Relaxed crystal structures

CaAs2O6 (P-31m), relaxed in r2SCAN:
{"group": "P-31m", "cell": {"a": 4.846, "c": 5.096}, "sites": [["Ca", "1a", 0, 0, 0], ["As", "2d", "1/3", "2/3", 0.5], ["O", "6k", 0.3769, 0, 0.2976]]}

AlAsO4 (I-4), relaxed in r2SCAN:
{"group": "I-4", "cell": {"a": 5.084, "c": 7.555}, "sites": [["Al", "2a", 0, 0, 0], ["As", "2c", 0, 0.5, 0.25], ["O", "8g", 0.1275, 0.2587, 0.1258]]}

TiAs2O7 (C2/c), relaxed in r2SCAN:
{"group": "C2/c", "cell": {"a": 6.904, "b": 7.969, "c": 9.464, "beta": 104}, "sites": [["Ti", "4a", 0, 0, 0], ["As", "8f", 0.1944, 0.3668, 0.1985], ["O", "4e", 0, 0.4725, 0.25], ["O", "8f", 0.1055, 0.1821, 0.1297], ["O", "8f", 0.1296, 0.1604, 0.6469], ["O", "8f", 0.241, 0.0081, 0.9231]]}

Li3AsO4 (Pmn21), relaxed in r2SCAN:
{"group": "Pmn2_1", "cell": {"a": 6.254, "b": 5.379, "c": 4.955}, "sites": [["Li", "2a", 0, 0.1651, 0], ["Li", "4b", 0.2476, 0.3309, 0.4998], ["As", "2a", 0, 0.8294, 0.4925], ["O", "2a", 0, 0.1278, 0.6023], ["O", "2a", 0, 0.8245, 0.1504], ["O", "4b", 0.222, 0.6803, 0.6046]]}

Li3AsO4 (Pmn21), relaxed in PBE0:
{"group": "Pmn2_1", "cell": {"a": 6.253, "b": 5.374, "c": 4.954}, "sites": [["Li", "2a", 0, 0.1643, 0], ["Li", "4b", 0.248, 0.3308, 0.5002], ["As", "2a", 0, 0.8293, 0.4929], ["O", "2a", 0, 0.1268, 0.6019], ["O", "2a", 0, 0.8242, 0.1521], ["O", "4b", 0.2212, 0.6809, 0.6044]]}

KAsO3 (P212121), relaxed in r2SCAN:
{"group": "P2_12_12_1", "cell": {"a": 4.603, "b": 5.909, "c": 12.903}, "sites": [["K", "4a", 0.2111, 0.1835, 0.1409], ["As", "4a", 0.1633, 0.8093, 0.9219], ["O", "4a", 0.2115, 0.2787, 0.5462], ["O", "4a", 0.2212, 0.0812, 0.9082], ["O", "4a", 0.2332, 0.6219, 0.8319]]}

VO(AsO4) (P21/c), relaxed in r2SCAN:
{"group": "P2_1/c", "cell": {"a": 6.329, "b": 8.482, "c": 8.951, "beta": 134.81}, "sites": [["V", "4e", 0.1229, 0.1767, 0.1568], ["As", "4e", 0.3782, 0.7475, 0.8437], ["O", "4e", 0.1097, 0.1402, 0.6406], ["O", "4e", 0.1276, 0.6208, 0.6401], ["O", "4e", 0.2168, 0.6344, 0.3911], ["O", "4e", 0.3508, 0.1385, 0.4411], ["O", "4e", 0.4641, 0.1359, 0.2085]]}

NaTi2(AsO4)3 (R-3c), relaxed in r2SCAN:
{"group": "R-3c", "cell": {"a": 8.891, "c": 22.148}, "sites": [["Na", "6b", 0, 0, 0], ["Ti", "12c", 0, 0, 0.1423], ["As", "18e", 0.2875, 0, 0.25], ["O", "36f", 0.1709, 0.9809, 0.1878], ["O", "36f", 0.1822, 0.1553, 0.0843]]}

LiAsO3 (R3c), relaxed in r2SCAN:
{"group": "R3c", "cell": {"a": 4.855, "c": 12.579}, "sites": [["Li", "6a", 0, 0, 0.29], ["As", "6a", 0, 0, 0.0052], ["O", "18b", 0.0522, 0.3438, 0.0782]]}
